Relaxed structures from a DFT study of these cases:
- a Si vacancy near the interface of nitrided SiO2 on 4H-SiC(11-20)
- a Si vacancy with added 4 H near the interface of nitrided SiO2 on 4H-SiC(11-20)

They can include metastable forms and reference structures, such as a clean host or a free molecule. Learned potentials proposed many of the starting structures, and made any amorphous part.

A periodic cell (C68H8N12O60Si106, charge +2), relaxed in r2SCAN:
254
Lattice="10.6618 0 0 0 10.0772 0 0.2082 1.0451 27.3764" pbc="T T T"
Si 2.628 0.173 0.581
C 2.719 2.134 0.551
Si 0.943 2.885 0.618
Si 8.009 0.403 0.711
Si 9.942 5.39 0.665
Si 6.187 7.823 0.696
C 6.295 9.695 0.691
Si 6.265 2.859 0.767
N 0.867 4.647 0.84
Si 4.582 5.292 0.763
Si 0.925 7.846 0.755
N 0.998 9.609 0.84
N 7.849 2.154 0.898
N 6.206 4.611 0.888
N 4.616 7.043 0.901
N 10 7.14 0.89
C 0.035 2.133 2.121
C 8.927 4.673 2.114
C 7.195 7.178 2.143
C 3.61 9.665 2.119
C 8.954 9.706 2.148
Si 0.067 0.245 2.152
Si 5.367 0.27 2.184
C 5.342 2.152 2.235
Si 3.576 2.749 2.185
Si 8.907 2.783 2.158
C 3.575 4.647 2.209
Si 1.812 5.279 2.183
Si 7.158 5.291 2.181
C 1.865 7.159 2.209
Si 3.635 7.759 2.193
Si 8.969 7.805 2.163
Si 2.711 0.225 3.692
Si 8.061 0.255 3.716
C 2.688 2.124 3.718
C 8.057 2.157 3.741
Si 0.912 2.758 3.701
Si 6.265 2.773 3.745
C 0.926 4.65 3.735
Si 4.487 5.28 3.744
Si 9.814 5.289 3.706
C 9.821 7.19 3.74
Si 0.947 7.8 3.732
Si 6.289 7.805 3.715
C 0.931 9.692 3.729
C 6.278 9.697 3.72
C 6.277 4.667 3.75
C 4.508 7.181 3.76
Si 0.052 0.247 5.26
Si 5.385 0.246 5.254
C 0.043 2.14 5.265
C 5.374 2.141 5.282
Si 3.594 2.757 5.255
Si 8.932 2.768 5.269
C 3.596 4.647 5.283
C 8.931 4.657 5.264
Si 1.819 5.279 5.26
Si 7.157 5.29 5.27
C 1.832 7.176 5.273
C 7.165 7.184 5.269
Si 3.609 7.804 5.273
Si 8.939 7.808 5.265
C 3.606 9.692 5.258
C 8.937 9.696 5.27
C 2.711 2.14 6.815
C 8.041 2.144 6.822
Si 0.934 2.764 6.792
Si 6.265 2.768 6.804
C 0.934 4.651 6.81
C 6.266 4.656 6.82
Si 4.49 5.283 6.806
Si 9.823 5.287 6.793
C 4.494 7.179 6.829
C 9.825 7.182 6.814
Si 0.94 7.804 6.788
Si 6.268 7.808 6.792
C 0.939 9.692 6.816
C 6.269 9.694 6.808
Si 2.715 10.323 6.794
Si 8.045 10.328 6.798
C 10.707 2.14 8.347
Si 3.602 2.766 8.343
Si 8.931 2.765 8.346
C 8.93 4.654 8.349
Si 1.825 5.282 8.327
Si 7.157 5.29 8.337
C 1.831 7.178 8.329
C 7.151 7.185 8.341
Si 3.604 7.807 8.349
Si 8.925 7.807 8.329
Si 5.383 10.327 8.332
Si 10.709 10.328 8.341
C 5.378 2.143 8.353
C 3.604 4.657 8.36
C 3.605 9.694 8.358
C 8.934 9.695 8.355
Si 0.916 7.808 9.817
C 2.709 2.141 9.906
C 8.044 2.144 9.912
Si 0.93 2.754 9.873
Si 6.267 2.774 9.869
C 0.93 4.642 9.874
C 6.274 4.655 9.893
Si 4.499 5.283 9.883
Si 9.819 5.28 9.87
C 4.505 7.182 9.937
C 9.816 7.178 9.874
Si 6.279 7.816 9.867
C 0.937 9.693 9.906
C 6.273 9.701 9.89
Si 2.714 10.328 9.883
Si 8.052 10.329 9.883
C 1.788 7.179 11.326
C 10.715 2.132 11.436
C 5.381 2.188 11.425
Si 3.589 2.771 11.434
Si 8.932 2.751 11.446
C 8.939 4.641 11.446
C 3.612 4.655 11.426
Si 1.824 5.264 11.374
Si 7.17 5.278 11.404
C 7.227 7.146 11.364
Si 3.539 7.833 11.398
Si 8.975 7.819 11.404
Si 10.722 10.319 11.449
Si 5.388 10.37 11.392
C 3.608 9.712 11.458
C 8.942 9.702 11.452
H 6.664 7.481 12.232
Si 9.863 5.271 12.945
Si 1.013 7.819 12.858
C 2.687 2.15 13.041
Si 0.913 2.717 12.987
Si 6.256 2.802 12.974
C 0.951 4.627 12.956
C 6.27 4.747 13.028
Si 4.425 5.25 13
C 9.901 7.168 12.975
H 6.088 8.793 13.049
C 6.268 9.865 12.971
Si 8.086 10.324 13.007
Si 2.721 10.358 12.994
C 8.035 2.159 13.051
C 3.922 7.072 13.133
C 0.976 9.677 13.079
N 2.335 7.043 13.97
H 6.687 7.611 14.215
N 10.616 2.015 14.326
N 5.265 2.213 14.304
N 3.519 4.572 14.336
Si 1.953 5.305 14.355
N 9.046 9.608 14.364
Si 5.373 10.558 14.427
Si 3.651 2.846 14.499
Si 9.033 2.756 14.547
Si 7.282 5.235 14.522
Si 9.117 7.883 14.481
C 3.659 9.807 14.537
C 9.057 4.672 14.567
Si 10.652 10.352 14.579
N 7.427 7.125 14.717
Si 3.671 8.001 14.672
H 3.15 10.212 15.423
O 6.322 10.03 15.616
O 1.019 5.297 15.688
H 7.219 7.296 15.71
H 8.457 2.271 15.819
O 6.481 4.842 15.848
O 9.79 7.153 15.777
Si 10.066 5.521 15.94
O 3.157 2.504 16.021
O 4.192 7.418 16.055
O 0.498 9.873 16.071
O 4.174 4.681 17.147
Si 6.455 10.037 17.212
Si 5.754 5.016 17.28
Si 3.358 3.308 17.444
O 9.627 5.052 17.406
Si 4.718 7.622 17.593
O 7.849 9.347 17.565
O 6.473 1.464 17.725
O 5.937 6.563 17.715
Si 0.592 9.931 17.728
O 5.239 9.133 17.768
O 0.49 1.405 18.12
O 1.921 3.576 18.088
O 2.007 9.319 18.218
O 6.422 4.006 18.321
O 4.258 2.477 18.505
O 3.547 7.305 18.633
O 10.125 9.119 18.566
Si 5.862 2.547 18.746
Si 0.992 2.632 19.036
Si 9.923 4.994 19.015
Si 8.572 9.251 19.021
O 0.477 6.015 19.342
O 10.345 3.491 19.426
Si 2.763 8.503 19.416
O 7.907 7.968 19.736
O 8.639 5.457 19.884
O 8.284 10.545 19.952
O 3.901 9.4 20.105
O 6.329 2.269 20.234
O 1.877 2.133 20.277
O 1.772 7.916 20.538
Si 0.666 6.771 20.777
Si 8.431 6.829 20.759
Si 7.236 1.159 20.998
O 9.891 7.384 21.217
Si 4.568 9.797 21.529
O 6.166 10.108 21.473
Si 2.38 1.836 21.78
O 3.797 1.078 21.915
O 1.045 5.699 21.923
O 7.442 6.599 21.997
O 8.087 1.94 22.126
O 1.2 0.955 22.462
O 4.292 8.57 22.537
O 2.622 3.193 22.624
O 9.691 4.106 22.636
O 7.009 4.199 22.918
Si 8.338 3.268 23.042
Si 0.18 5.142 23.186
Si 6.831 5.776 23.279
O 5.297 6.289 23.538
Si 4.936 7.863 23.843
O 10.171 6.366 23.964
O 6.389 8.52 24.042
Si 1.028 10.829 24.063
Si 2.309 3.391 24.204
O 1.19 4.536 24.279
O 10.136 10.715 24.418
O 1.913 9.571 24.513
O 8.593 2.787 24.571
O 7.686 5.975 24.646
O 1.657 2.044 24.812
O 8.879 8.257 25.039
O 7.558 10.523 24.995
O 3.607 3.743 25.078
Si 9.087 6.659 25.106
O 4.009 8.206 25.137
Si 8.898 1.324 25.183
Si 7.425 8.934 25.184
Si 2.851 9.161 25.763
Si 4.044 3.996 26.607
O 9.522 6.12 26.571
O 6.896 8.401 26.611
O 3.391 10.483 26.608
O 9.169 1.305 26.772
O 5.595 3.476 26.82
H 0.401 3.613 26.767
O 4.108 5.624 26.834
O 1.882 8.362 26.787
H 5.964 11.087 27.176

A periodic cell (C68H8N12O60Si106, charge +2), relaxed in r2SCAN:
254
Lattice="10.6618 0 0 0 10.0772 0 0.2082 1.0451 27.3764" pbc="T T T"
Si 2.632 0.178 0.576
C 2.722 2.139 0.55
Si 0.946 2.89 0.618
Si 8.014 0.411 0.708
Si 9.945 5.395 0.665
Si 6.194 7.828 0.694
C 6.3 9.7 0.69
Si 6.267 2.867 0.765
N 0.871 4.651 0.849
Si 4.585 5.298 0.76
Si 0.93 7.85 0.756
N 1.003 9.613 0.846
N 7.85 2.161 0.903
N 6.209 4.618 0.891
N 4.622 7.049 0.902
N 10.005 7.145 0.897
C 0.038 2.138 2.125
C 8.932 4.679 2.119
C 3.613 9.671 2.121
Si 0.071 0.251 2.155
Si 5.372 0.278 2.18
C 5.346 2.159 2.235
Si 3.577 2.756 2.183
Si 8.908 2.789 2.16
C 3.58 4.654 2.21
Si 1.815 5.284 2.19
Si 7.161 5.297 2.183
C 1.868 7.165 2.216
C 7.198 7.184 2.151
Si 3.64 7.767 2.19
Si 8.974 7.813 2.167
C 8.957 9.712 2.15
Si 2.716 0.233 3.693
Si 8.067 0.262 3.719
C 2.692 2.131 3.718
C 8.06 2.163 3.744
Si 0.913 2.764 3.707
Si 6.266 2.781 3.747
C 0.93 4.656 3.743
Si 4.488 5.287 3.746
Si 9.815 5.294 3.713
C 9.823 7.195 3.746
Si 0.952 7.808 3.742
Si 6.289 7.816 3.716
C 0.934 9.698 3.735
C 6.281 9.704 3.721
C 6.282 4.674 3.753
C 4.511 7.187 3.76
Si 0.058 0.253 5.27
Si 5.389 0.257 5.254
C 0.047 2.146 5.271
C 5.378 2.149 5.282
Si 3.594 2.765 5.26
Si 8.934 2.775 5.276
C 3.601 4.654 5.282
C 8.935 4.664 5.27
Si 1.82 5.285 5.273
Si 7.159 5.295 5.279
C 1.834 7.183 5.284
C 7.168 7.189 5.279
Si 3.611 7.814 5.273
Si 8.944 7.817 5.275
C 3.609 9.701 5.257
C 8.94 9.703 5.273
C 2.715 2.148 6.814
C 8.046 2.151 6.827
Si 0.937 2.77 6.805
Si 6.267 2.775 6.81
C 0.939 4.659 6.819
C 6.271 4.665 6.822
Si 4.49 5.29 6.812
Si 9.826 5.291 6.807
C 4.492 7.187 6.822
C 9.83 7.187 6.819
Si 0.945 7.815 6.811
Si 6.259 7.826 6.796
C 0.944 9.7 6.823
C 6.272 9.704 6.806
Si 2.719 10.334 6.799
Si 8.054 10.335 6.807
Si 1.826 5.289 8.347
C 7.172 7.185 8.341
Si 8.943 7.82 8.348
Si 5.385 10.342 8.332
C 10.714 2.148 8.356
C 5.38 2.153 8.351
Si 3.602 2.774 8.351
Si 8.938 2.769 8.36
C 3.606 4.663 8.355
C 8.937 4.66 8.357
Si 7.163 5.288 8.351
C 1.828 7.185 8.351
Si 3.608 7.82 8.351
C 3.608 9.705 8.351
C 8.943 9.703 8.359
Si 10.723 10.334 8.36
C 2.716 2.149 9.905
C 8.048 2.153 9.916
Si 0.938 2.766 9.892
Si 6.267 2.776 9.879
C 0.943 4.656 9.892
C 6.27 4.66 9.889
Si 4.494 5.29 9.886
Si 9.828 5.279 9.889
C 4.499 7.191 9.897
C 9.836 7.178 9.881
Si 0.961 7.821 9.887
Si 6.252 7.847 9.875
C 0.952 9.701 9.918
C 6.279 9.72 9.876
Si 2.728 10.336 9.895
Si 8.063 10.339 9.895
C 7.31 7.117 11.211
C 10.722 2.145 11.442
C 5.386 2.194 11.419
Si 3.591 2.782 11.443
C 8.949 4.644 11.449
C 3.618 4.662 11.423
Si 1.833 5.28 11.419
Si 7.175 5.268 11.413
C 1.831 7.19 11.408
Si 3.605 7.822 11.425
Si 8.991 7.85 11.445
C 3.62 9.717 11.447
C 8.958 9.721 11.45
Si 5.394 10.381 11.392
Si 8.941 2.753 11.461
Si 10.742 10.33 11.473
H 5.506 7.388 12.827
C 6.313 9.873 12.934
C 2.686 2.163 13.035
Si 0.915 2.739 13.005
Si 6.267 2.787 12.979
C 0.946 4.645 12.978
C 6.29 4.716 13.026
Si 4.459 5.284 12.984
Si 9.859 5.279 12.963
C 4.453 7.144 12.978
C 9.871 7.176 12.977
Si 1.014 7.807 12.975
H 6.247 8.79 12.958
Si 8.106 10.342 13.018
Si 2.724 10.358 12.998
C 8.05 2.162 13.053
C 0.969 9.691 13.077
N 2.023 7.121 14.242
N 10.616 2.022 14.33
N 5.246 2.193 14.276
N 3.505 4.635 14.313
H 6.658 7.599 14.277
Si 1.906 5.38 14.414
N 9.05 9.605 14.368
Si 5.357 10.516 14.393
Si 3.647 2.889 14.482
Si 7.275 5.227 14.532
Si 3.598 7.852 14.478
Si 9.107 7.874 14.501
C 3.67 9.715 14.475
Si 9.037 2.76 14.556
C 9.043 4.667 14.572
Si 10.657 10.358 14.582
N 7.42 7.115 14.748
H 3.158 10.061 15.384
O 6.357 10.069 15.575
O 0.972 5.126 15.741
H 7.223 7.264 15.748
H 8.452 2.266 15.819
O 6.457 4.805 15.839
O 9.798 7.124 15.776
O 4.246 7.335 15.872
O 3.143 2.525 15.995
Si 10.051 5.488 15.958
O 0.488 9.888 16.077
O 4.141 4.676 17.145
Si 6.403 10.02 17.173
Si 5.722 5.008 17.266
Si 3.321 3.305 17.432
O 9.544 5.049 17.416
Si 4.651 7.594 17.424
O 5.145 9.117 17.622
O 7.775 9.307 17.573
O 6.421 1.43 17.737
O 5.887 6.563 17.675
Si 0.558 9.948 17.728
O 0.405 1.419 18.117
O 1.885 3.562 18.084
O 6.384 3.994 18.314
O 1.979 9.399 18.263
O 3.446 7.302 18.442
O 4.215 2.472 18.5
O 10.084 9.114 18.54
Si 5.819 2.536 18.738
Si 0.94 2.634 19.026
Si 9.873 4.994 19.014
Si 8.535 9.249 19.008
O 0.438 6.01 19.317
Si 2.765 8.472 19.348
O 10.304 3.498 19.437
O 7.894 7.981 19.768
O 8.61 5.463 19.912
O 8.263 10.557 19.927
O 3.976 9.259 20.059
O 6.291 2.264 20.231
O 1.819 2.129 20.271
O 1.798 7.872 20.491
Si 0.665 6.759 20.746
Si 8.432 6.841 20.776
Si 7.214 1.157 20.977
O 9.904 7.385 21.218
Si 4.572 9.74 21.483
O 6.163 10.093 21.467
Si 2.363 1.804 21.747
O 3.758 1.01 21.812
O 1.041 5.682 21.895
O 7.461 6.614 22.032
O 8.066 1.933 22.113
O 1.188 0.943 22.466
O 4.294 8.557 22.545
O 2.661 3.14 22.616
O 9.688 4.09 22.624
O 7.009 4.198 22.921
Si 8.332 3.257 23.025
Si 0.183 5.124 23.158
Si 6.838 5.771 23.289
O 5.304 6.282 23.558
Si 4.942 7.857 23.847
O 10.18 6.339 23.963
O 6.393 8.515 24.055
Si 1.033 10.82 24.063
Si 2.324 3.369 24.182
O 1.204 4.512 24.241
O 10.145 10.702 24.436
O 1.918 9.562 24.517
O 8.592 2.776 24.558
O 7.69 5.96 24.665
O 1.669 2.033 24.815
O 8.891 8.242 25.035
O 7.568 10.512 25.014
O 3.609 3.74 25.074
Si 9.097 6.642 25.099
O 4.019 8.202 25.148
Si 8.904 1.322 25.181
Si 7.439 8.922 25.186
Si 2.859 9.157 25.762
Si 4.046 4 26.598
O 9.534 6.119 26.574
O 6.92 8.395 26.622
O 3.396 10.482 26.611
O 9.177 1.322 26.774
O 5.597 3.482 26.821
H 0.403 3.621 26.767
O 4.109 5.628 26.835
O 1.892 8.363 26.797
H 5.973 11.089 27.171

A periodic cell (C68H8N12O60Si106, charge +1, net moment 1 μB), relaxed in r2SCAN:
254
Lattice="10.6618 0 0 0 10.0772 0 0.2082 1.0451 27.3764" pbc="T T T"
Si 2.633 0.177 0.588
C 2.723 2.138 0.553
Si 0.948 2.89 0.625
Si 8.014 0.409 0.718
Si 9.949 5.394 0.674
Si 6.195 7.825 0.702
C 6.3 9.698 0.693
Si 6.268 2.863 0.773
N 0.874 4.652 0.847
Si 4.586 5.295 0.767
Si 0.931 7.85 0.765
N 1.002 9.613 0.844
N 7.853 2.159 0.902
N 6.211 4.615 0.891
N 4.621 7.047 0.9
N 10.005 7.144 0.894
C 0.04 2.138 2.126
C 8.932 4.677 2.119
C 7.201 7.182 2.148
C 3.616 9.669 2.121
Si 0.072 0.249 2.16
Si 5.373 0.274 2.189
C 5.347 2.157 2.238
Si 3.581 2.754 2.191
Si 8.911 2.787 2.166
C 3.581 4.652 2.212
Si 1.818 5.283 2.193
Si 7.163 5.295 2.188
C 1.871 7.164 2.216
Si 3.642 7.763 2.198
Si 8.976 7.809 2.172
C 8.96 9.71 2.151
Si 2.717 0.23 3.699
Si 8.067 0.26 3.724
C 2.692 2.129 3.72
C 8.062 2.162 3.745
Si 0.917 2.763 3.711
C 0.932 4.656 3.742
Si 9.819 5.294 3.717
C 9.827 7.195 3.745
Si 0.954 7.805 3.745
Si 6.295 7.81 3.722
C 0.936 9.698 3.734
C 6.284 9.702 3.721
Si 6.27 2.779 3.752
C 6.282 4.672 3.754
Si 4.492 5.285 3.751
C 4.514 7.186 3.759
Si 0.058 0.252 5.271
Si 5.391 0.252 5.259
C 0.049 2.146 5.27
C 5.38 2.147 5.283
Si 3.598 2.763 5.262
Si 8.938 2.774 5.279
C 3.602 4.653 5.284
C 8.937 4.663 5.27
Si 1.824 5.285 5.274
Si 7.162 5.295 5.28
C 1.837 7.183 5.283
C 7.172 7.19 5.271
Si 3.615 7.809 5.277
Si 8.946 7.813 5.276
C 3.612 9.698 5.257
C 8.943 9.701 5.274
C 2.715 2.146 6.814
C 8.047 2.151 6.826
Si 0.939 2.77 6.805
Si 6.27 2.775 6.812
C 0.939 4.658 6.819
C 6.273 4.664 6.824
Si 4.495 5.29 6.813
Si 9.828 5.294 6.807
C 4.499 7.186 6.821
C 9.831 7.188 6.821
Si 0.946 7.81 6.81
Si 6.273 7.815 6.797
C 0.945 9.699 6.821
C 6.275 9.701 6.806
Si 2.72 10.33 6.8
Si 8.053 10.334 6.808
Si 3.604 2.772 8.35
Si 1.829 5.29 8.346
C 1.836 7.186 8.348
C 7.164 7.192 8.34
Si 3.611 7.813 8.347
Si 8.941 7.813 8.348
Si 5.387 10.335 8.333
C 10.713 2.147 8.354
C 5.381 2.15 8.35
Si 8.937 2.772 8.358
C 3.606 4.661 8.356
C 8.937 4.662 8.358
Si 7.162 5.297 8.351
C 3.61 9.701 8.35
C 8.943 9.701 8.358
Si 10.72 10.331 8.358
C 2.714 2.146 9.903
C 8.046 2.151 9.913
Si 0.936 2.766 9.888
Si 6.267 2.781 9.876
C 0.939 4.655 9.89
C 6.271 4.661 9.894
Si 4.496 5.292 9.885
Si 9.826 5.288 9.889
C 4.5 7.19 9.899
C 9.84 7.186 9.887
Si 0.952 7.812 9.874
Si 6.267 7.829 9.873
C 0.95 9.698 9.915
C 6.278 9.712 9.878
Si 2.725 10.331 9.891
Si 8.058 10.335 9.892
C 7.281 7.124 11.266
C 10.717 2.141 11.438
C 5.382 2.192 11.417
Si 3.589 2.78 11.438
C 8.938 4.645 11.448
C 3.613 4.66 11.424
Si 1.83 5.28 11.414
Si 7.165 5.279 11.423
C 1.826 7.189 11.405
Si 3.601 7.817 11.418
Si 8.98 7.834 11.428
C 3.617 9.714 11.445
C 8.952 9.713 11.449
Si 5.393 10.378 11.385
Si 8.936 2.757 11.454
Si 10.733 10.325 11.464
H 5.492 7.387 12.819
H 6.242 8.791 12.939
C 6.304 9.874 12.936
C 2.68 2.159 13.033
C 8.043 2.159 13.05
Si 0.909 2.736 12.998
Si 6.259 2.785 12.976
C 0.938 4.642 12.975
C 6.278 4.705 13.03
Si 4.453 5.28 12.984
Si 9.852 5.279 12.954
C 4.444 7.14 12.982
C 9.87 7.173 12.974
Si 1.007 7.802 12.967
Si 8.1 10.338 13.006
Si 2.718 10.353 12.99
C 0.964 9.688 13.074
N 2.011 7.119 14.245
H 6.665 7.584 14.208
N 10.61 2.019 14.327
N 5.237 2.189 14.279
N 3.495 4.631 14.316
Si 1.896 5.378 14.408
N 9.043 9.602 14.367
Si 5.346 10.512 14.386
Si 9.029 2.756 14.546
Si 3.639 2.886 14.475
Si 7.266 5.222 14.521
Si 3.587 7.847 14.472
Si 9.102 7.869 14.486
C 3.66 9.711 14.473
C 9.034 4.663 14.568
Si 10.649 10.355 14.571
N 7.41 7.112 14.718
H 3.145 10.06 15.379
O 6.34 10.068 15.579
O 0.961 5.126 15.739
H 7.187 7.282 15.707
H 8.448 2.264 15.814
O 6.461 4.819 15.847
O 9.776 7.121 15.777
Si 10.038 5.486 15.947
O 4.23 7.339 15.878
O 3.136 2.523 15.995
O 0.477 9.895 16.078
O 4.136 4.678 17.147
Si 6.39 10.022 17.172
Si 5.717 5.014 17.264
Si 3.315 3.307 17.424
O 9.541 5.05 17.415
Si 4.638 7.597 17.423
O 5.135 9.119 17.634
O 7.762 9.311 17.577
O 6.413 1.43 17.744
O 5.872 6.567 17.688
Si 0.547 9.954 17.722
O 0.397 1.423 18.127
O 1.883 3.565 18.086
O 6.376 3.999 18.315
O 1.967 9.405 18.267
O 3.436 7.308 18.45
O 4.207 2.476 18.5
O 10.075 9.121 18.541
Si 5.811 2.54 18.735
Si 0.938 2.64 19.028
Si 9.871 5 19.008
Si 8.526 9.255 19.006
O 0.434 6.018 19.317
Si 2.755 8.48 19.348
O 10.304 3.507 19.442
O 7.889 7.988 19.773
O 8.609 5.47 19.91
O 8.256 10.562 19.929
O 3.962 9.271 20.063
O 6.282 2.272 20.232
O 1.816 2.137 20.277
O 1.79 7.88 20.496
Si 0.659 6.764 20.747
Si 8.428 6.845 20.776
Si 7.206 1.165 20.976
O 9.898 7.39 21.22
Si 4.565 9.746 21.486
O 6.155 10.1 21.466
O 3.754 1.017 21.821
Si 2.358 1.812 21.754
O 1.035 5.686 21.895
O 7.456 6.615 22.031
O 8.059 1.94 22.111
O 1.184 0.949 22.469
O 4.293 8.559 22.544
O 2.658 3.147 22.622
O 9.686 4.093 22.626
O 7.006 4.203 22.923
Si 8.329 3.26 23.029
Si 0.179 5.13 23.162
Si 6.836 5.777 23.293
O 5.301 6.286 23.557
Si 4.939 7.862 23.85
O 10.174 6.344 23.962
O 6.391 8.517 24.052
Si 1.03 10.825 24.069
Si 2.324 3.376 24.191
O 1.204 4.521 24.241
O 10.141 10.707 24.434
O 1.919 9.569 24.517
O 8.59 2.777 24.558
O 7.689 5.964 24.666
O 1.661 2.041 24.816
O 8.886 8.246 25.032
O 7.565 10.515 25.001
O 3.609 3.743 25.08
Si 9.096 6.647 25.108
O 4.013 8.207 25.145
Si 8.899 1.323 25.186
Si 7.434 8.926 25.189
Si 2.856 9.164 25.77
Si 4.047 3.999 26.61
O 9.537 6.121 26.575
O 6.913 8.399 26.619
O 3.395 10.488 26.61
O 9.17 1.317 26.774
O 5.599 3.481 26.822
H 0.41 3.622 26.77
O 4.113 5.627 26.836
O 1.887 8.366 26.794
H 5.97 11.09 27.178
